Relaxed structures from a DFT study of CH3CHCHCH adsorbed on Si-terminated PtSi(011) (axes b < a < c)

They can include metastable forms and reference structures, such as a clean host or a free molecule. Learned potentials proposed many of the starting structures, and made any amorphous part.

A slab (C4H6Pt48Si48), relaxed in rev-vdW-DF2 with the first 48 atoms held:
106
Lattice="13.2958 0 0 -5.9615 11.8844 0 0 0 25" pbc="T T F"
Si 6.135 1.099 6
Si 12.101 1.52 6
Si 1.321 4.07 6
Si 7.286 4.491 6
Si -3.494 7.041 6
Si 2.472 7.462 6
Si 4.988 10.012 6
Si -2.342 10.433 6
Pt 3.877 0.831 6.859
Pt 8.06 2.352 6.859
Pt -0.938 3.802 6.859
Pt 3.245 5.323 6.859
Pt 7.544 6.773 6.859
Pt -1.569 8.294 6.859
Pt 2.729 9.744 6.859
Pt 6.912 11.265 6.859
Pt 10.164 0.376 7.21
Pt 1.167 1.826 7.21
Pt 5.35 3.347 7.21
Pt 9.648 4.797 7.21
Pt 0.535 6.318 7.21
Pt 4.834 7.768 7.21
Pt -4.279 9.289 7.21
Pt 0.019 10.739 7.21
Si 7.906 0.108 8.069
Si 10.422 2.658 8.069
Si 3.091 3.079 8.069
Si 5.607 5.629 8.069
Si -1.723 6.051 8.069
Si 0.793 8.601 8.069
Si 6.758 9.022 8.069
Si -4.021 11.572 8.069
Si 4.608 0.151 9.099
Si 7.124 2.701 9.099
Si -0.206 3.122 9.099
Si 2.31 5.672 9.099
Si 8.275 6.093 9.099
Si -2.505 8.643 9.099
Si 3.461 9.065 9.099
Si 5.977 11.615 9.099
Pt 0.567 0.984 9.958
Pt 4.866 2.433 9.958
Pt 9.049 3.955 9.958
Pt 0.051 5.405 9.958
Pt 4.234 6.926 9.958
Pt 8.533 8.376 9.958
Pt -0.58 9.897 9.958
Pt 3.719 11.347 9.958
Pt 5.793 9.408 10.242
Pt 6.952 0.474 10.266
Pt 11.173 1.967 10.265
Pt 2.141 3.446 10.272
Pt 6.356 4.922 10.259
Pt -2.672 6.413 10.258
Pt 1.545 7.907 10.261
Pt -3.27 10.875 10.286
Si 6.528 7.246 11.021
Si 2.844 1.301 11.127
Si 8.943 1.635 11.123
Si -1.965 4.269 11.114
Si 4.13 4.602 11.133
Si -0.686 7.581 11.126
Si 1.69 10.212 11.12
Si 7.793 10.56 11.126
Si -0.424 1.228 12.289
Si 5.511 1.645 12.302
Si 8.04 4.155 12.271
Si 0.725 4.623 12.292
Si 3.215 7.161 12.302
Si 9.201 7.581 12.287
Si -1.614 10.134 12.299
Si 4.384 10.562 12.273
Pt 5.225 8.359 12.947
Pt 10.539 0.974 13.044
Pt 10.023 5.386 13.024
Pt 0.385 11.339 13.035
Pt 1.547 2.449 13.054
Pt 5.698 3.941 13.116
Pt 7.249 6.333 13.06
Pt 0.903 6.925 13.066
Pt -3.955 9.847 13.131
Pt 3.547 0.403 13.209
Pt 7.827 1.894 13.207
Pt -1.237 3.392 13.194
Pt 3.044 4.895 13.238
Pt -1.8 7.842 13.209
Pt 2.432 9.342 13.2
Pt 6.693 10.829 13.215
Si 5.044 6.168 14.12
Si 7.367 8.617 14.121
Si 1.275 0.183 14.178
Si 3.805 2.701 14.168
Si 9.777 3.136 14.159
Si -1.02 5.678 14.164
Si 0.143 9.094 14.162
Si 2.665 11.628 14.162
C 7.333 7.998 15.878
C 5.043 6.701 15.972
H 4.326 7.547 15.968
C 6.381 7.222 16.454
H 8.206 8.233 16.5
H 3.498 5.285 16.601
H 5.158 4.7 16.85
C 4.513 5.592 16.891
H 6.594 6.9 17.484
H 4.478 5.937 17.937

A slab (C4H6Pt48Si48), relaxed in rev-vdW-DF2 with the first 48 atoms held:
106
Lattice="13.2958 0 0 -5.9615 11.8844 0 0 0 25" pbc="T T F"
Si 6.135 1.099 6
Si 12.101 1.52 6
Si 1.321 4.07 6
Si 7.286 4.491 6
Si -3.494 7.041 6
Si 2.472 7.462 6
Si 4.988 10.012 6
Si -2.342 10.433 6
Pt 3.877 0.831 6.859
Pt 8.06 2.352 6.859
Pt -0.938 3.802 6.859
Pt 3.245 5.323 6.859
Pt 7.544 6.773 6.859
Pt -1.569 8.294 6.859
Pt 2.729 9.744 6.859
Pt 6.912 11.265 6.859
Pt 10.164 0.376 7.21
Pt 1.167 1.826 7.21
Pt 5.35 3.347 7.21
Pt 9.648 4.797 7.21
Pt 0.535 6.318 7.21
Pt 4.834 7.768 7.21
Pt -4.279 9.289 7.21
Pt 0.019 10.739 7.21
Si 7.906 0.108 8.069
Si 10.422 2.658 8.069
Si 3.091 3.079 8.069
Si 5.607 5.629 8.069
Si -1.723 6.051 8.069
Si 0.793 8.601 8.069
Si 6.758 9.022 8.069
Si -4.021 11.572 8.069
Si 4.608 0.151 9.099
Si 7.124 2.701 9.099
Si -0.206 3.122 9.099
Si 2.31 5.672 9.099
Si 8.275 6.093 9.099
Si -2.505 8.643 9.099
Si 3.461 9.065 9.099
Si 5.977 11.615 9.099
Pt 0.567 0.984 9.958
Pt 4.866 2.433 9.958
Pt 9.049 3.955 9.958
Pt 0.051 5.405 9.958
Pt 4.234 6.926 9.958
Pt 8.533 8.376 9.958
Pt -0.58 9.897 9.958
Pt 3.719 11.347 9.958
Pt 6.385 4.94 10.242
Pt 6.949 0.47 10.261
Pt 11.176 1.97 10.266
Pt 2.123 3.432 10.259
Pt -2.678 6.412 10.265
Pt 1.542 7.915 10.258
Pt 5.799 9.381 10.286
Pt -3.268 10.887 10.272
Si 4.123 4.627 11.021
Si 2.835 1.298 11.133
Si 8.944 1.633 11.12
Si -1.975 4.269 11.123
Si 6.519 7.244 11.126
Si -0.691 7.585 11.114
Si 1.697 10.213 11.126
Si 7.796 10.553 11.128
Si -0.426 1.207 12.303
Si 5.534 1.628 12.301
Si 8.05 4.198 12.273
Si 0.683 4.593 12.271
Si 3.225 7.167 12.287
Si 9.197 7.599 12.289
Si -1.58 10.148 12.292
Si 4.395 10.529 12.3
Pt 5.704 3.962 12.945
Pt 10.537 0.972 13.035
Pt 10.016 5.4 13.044
Pt 0.895 6.917 13.024
Pt 1.542 2.403 13.118
Pt 2.985 4.862 13.061
Pt 5.188 8.307 13.131
Pt -3.893 9.909 13.054
Pt 0.398 11.34 13.066
Pt 3.585 0.459 13.238
Pt 7.834 1.905 13.2
Pt -1.242 3.389 13.207
Pt 7.253 6.38 13.215
Pt -1.801 7.843 13.194
Pt 2.429 9.335 13.209
Pt 6.679 10.779 13.21
Si 3.827 2.816 14.119
Si 4.974 5.992 14.122
Si 1.282 0.154 14.169
Si 9.773 3.139 14.162
Si -1.006 5.688 14.159
Si 7.5 8.649 14.177
Si 0.145 9.062 14.164
Si 2.677 11.633 14.162
H 5.402 2.804 15.947
C 4.436 5.681 15.877
C 4.322 3.053 15.968
C 4.175 4.479 16.453
H 4.246 6.564 16.499
H 3.785 1.027 16.597
C 3.593 2.068 16.893
H 2.504 2.23 16.866
H 3.786 4.522 17.481
H 3.929 2.193 17.935

A slab (C4H6Pt48Si48), relaxed in rev-vdW-DF2 with the first 48 atoms held:
106
Lattice="13.2958 0 0 -5.9615 11.8844 0 0 0 25" pbc="T T F"
Si 6.135 1.099 6
Si 12.101 1.52 6
Si 1.321 4.07 6
Si 7.286 4.491 6
Si -3.494 7.041 6
Si 2.472 7.462 6
Si 4.988 10.012 6
Si -2.342 10.433 6
Pt 3.877 0.831 6.859
Pt 8.06 2.352 6.859
Pt -0.938 3.802 6.859
Pt 3.245 5.323 6.859
Pt 7.544 6.773 6.859
Pt -1.569 8.294 6.859
Pt 2.729 9.744 6.859
Pt 6.912 11.265 6.859
Pt 10.164 0.376 7.21
Pt 1.167 1.826 7.21
Pt 5.35 3.347 7.21
Pt 9.648 4.797 7.21
Pt 0.535 6.318 7.21
Pt 4.834 7.768 7.21
Pt -4.279 9.289 7.21
Pt 0.019 10.739 7.21
Si 7.906 0.108 8.069
Si 10.422 2.658 8.069
Si 3.091 3.079 8.069
Si 5.607 5.629 8.069
Si -1.723 6.051 8.069
Si 0.793 8.601 8.069
Si 6.758 9.022 8.069
Si -4.021 11.572 8.069
Si 4.608 0.151 9.099
Si 7.124 2.701 9.099
Si -0.206 3.122 9.099
Si 2.31 5.672 9.099
Si 8.275 6.093 9.099
Si -2.505 8.643 9.099
Si 3.461 9.065 9.099
Si 5.977 11.615 9.099
Pt 0.567 0.984 9.958
Pt 4.866 2.433 9.958
Pt 9.049 3.955 9.958
Pt 0.051 5.405 9.958
Pt 4.234 6.926 9.958
Pt 8.533 8.376 9.958
Pt -0.58 9.897 9.958
Pt 3.719 11.347 9.958
Pt 1.571 7.91 10.244
Pt 6.946 0.468 10.286
Pt 11.175 1.974 10.273
Pt 2.135 3.44 10.26
Pt 6.362 4.941 10.265
Pt -2.692 6.404 10.255
Pt 5.803 9.383 10.265
Pt -3.273 10.885 10.258
Si -0.692 7.597 11.02
Si 2.844 1.3 11.125
Si 8.943 1.64 11.129
Si -1.977 4.269 11.134
Si 4.13 4.604 11.118
Si 6.506 7.241 11.122
Si 1.703 10.216 11.125
Si 7.79 10.557 11.114
Si -0.435 1.238 12.294
Si 5.543 1.617 12.301
Si 8.054 4.177 12.302
Si 0.718 4.598 12.302
Si 3.236 7.169 12.274
Si 9.162 7.567 12.27
Si -1.59 10.141 12.288
Si 4.38 10.573 12.291
Pt 0.89 6.926 12.945
Pt 5.723 3.943 13.036
Pt 5.2 8.374 13.043
Pt -3.92 9.888 13.024
Pt 10.55 0.999 13.056
Pt 1.544 2.427 13.064
Pt 10.022 5.378 13.101
Pt -1.829 7.835 13.063
Pt 0.373 11.282 13.13
Pt 3.575 0.423 13.209
Pt 7.828 1.869 13.213
Pt -1.23 3.437 13.246
Pt 3.021 4.875 13.195
Pt 7.238 6.361 13.204
Pt 2.433 9.35 13.213
Pt 6.679 10.816 13.194
Si -0.986 5.797 14.124
Si 0.149 8.958 14.117
Si 1.291 0.15 14.162
Si 3.825 2.72 14.162
Si 9.768 3.135 14.17
Si 4.96 6.112 14.163
Si 7.471 8.661 14.16
Si 2.683 11.618 14.175
C -0.266 8.65 15.909
H 1.488 5.616 16.028
C -0.661 6.036 15.993
H 0.47 4.17 16.238
C 0.565 5.237 16.491
H -1.56 5.599 16.472
C -0.567 7.467 16.494
H -0.244 9.524 16.573
H 0.666 5.325 17.584
H -0.742 7.509 17.58

A slab (C4H6Pt48Si48), relaxed in rev-vdW-DF2 with the first 48 atoms held:
106
Lattice="13.2958 0 0 -5.9615 11.8844 0 0 0 25" pbc="T T F"
Si 6.135 1.099 6
Si 12.101 1.52 6
Si 1.321 4.07 6
Si 7.286 4.491 6
Si -3.494 7.041 6
Si 2.472 7.462 6
Si 4.988 10.012 6
Si -2.342 10.433 6
Pt 3.877 0.831 6.859
Pt 8.06 2.352 6.859
Pt -0.938 3.802 6.859
Pt 3.245 5.323 6.859
Pt 7.544 6.773 6.859
Pt -1.569 8.294 6.859
Pt 2.729 9.744 6.859
Pt 6.912 11.265 6.859
Pt 10.164 0.376 7.21
Pt 1.167 1.826 7.21
Pt 5.35 3.347 7.21
Pt 9.648 4.797 7.21
Pt 0.535 6.318 7.21
Pt 4.834 7.768 7.21
Pt -4.279 9.289 7.21
Pt 0.019 10.739 7.21
Si 7.906 0.108 8.069
Si 10.422 2.658 8.069
Si 3.091 3.079 8.069
Si 5.607 5.629 8.069
Si -1.723 6.051 8.069
Si 0.793 8.601 8.069
Si 6.758 9.022 8.069
Si -4.021 11.572 8.069
Si 4.608 0.151 9.099
Si 7.124 2.701 9.099
Si -0.206 3.122 9.099
Si 2.31 5.672 9.099
Si 8.275 6.093 9.099
Si -2.505 8.643 9.099
Si 3.461 9.065 9.099
Si 5.977 11.615 9.099
Pt 0.567 0.984 9.958
Pt 4.866 2.433 9.958
Pt 9.049 3.955 9.958
Pt 0.051 5.405 9.958
Pt 4.234 6.926 9.958
Pt 8.533 8.376 9.958
Pt -0.58 9.897 9.958
Pt 3.719 11.347 9.958
Pt 6.387 4.938 10.239
Pt 6.948 0.469 10.259
Pt 11.175 1.969 10.265
Pt 2.126 3.435 10.262
Pt -2.679 6.413 10.264
Pt 1.541 7.914 10.258
Pt 5.799 9.381 10.284
Pt -3.268 10.886 10.272
Si 4.13 4.625 11.021
Si 2.839 1.295 11.134
Si 8.943 1.633 11.118
Si -1.976 4.27 11.121
Si 6.516 7.244 11.124
Si -0.693 7.586 11.113
Si 1.696 10.213 11.125
Si 7.795 10.551 11.129
Si -0.43 1.203 12.301
Si 5.534 1.628 12.305
Si 8.051 4.195 12.276
Si 0.677 4.593 12.269
Si 3.225 7.167 12.289
Si 9.192 7.6 12.292
Si -1.583 10.152 12.296
Si 4.395 10.528 12.3
Pt 5.707 3.957 12.941
Pt 10.538 0.969 13.037
Pt 10.014 5.402 13.044
Pt 0.896 6.912 13.023
Pt 1.536 2.402 13.099
Pt 2.984 4.859 13.063
Pt 5.186 8.31 13.126
Pt -3.893 9.911 13.054
Pt 0.396 11.339 13.062
Pt 7.838 1.9 13.197
Pt -1.246 3.388 13.203
Pt 7.245 6.376 13.21
Pt -1.802 7.842 13.194
Pt 2.427 9.334 13.209
Pt 6.679 10.778 13.213
Pt 3.585 0.47 13.251
Si 3.823 2.828 14.13
Si 4.956 5.983 14.116
Si 1.284 0.161 14.166
Si 9.774 3.138 14.162
Si -1.013 5.687 14.164
Si 7.495 8.644 14.176
Si 0.143 9.061 14.161
Si 2.677 11.63 14.162
C 4.177 3.141 15.934
C 4.609 5.748 15.985
H 2.464 6.205 15.996
H 3.505 7.635 16.196
C 4.49 4.327 16.505
H 5.508 6.181 16.467
C 3.39 6.573 16.462
H 4.117 2.281 16.612
H 4.653 4.301 17.594
H 3.28 6.5 17.555
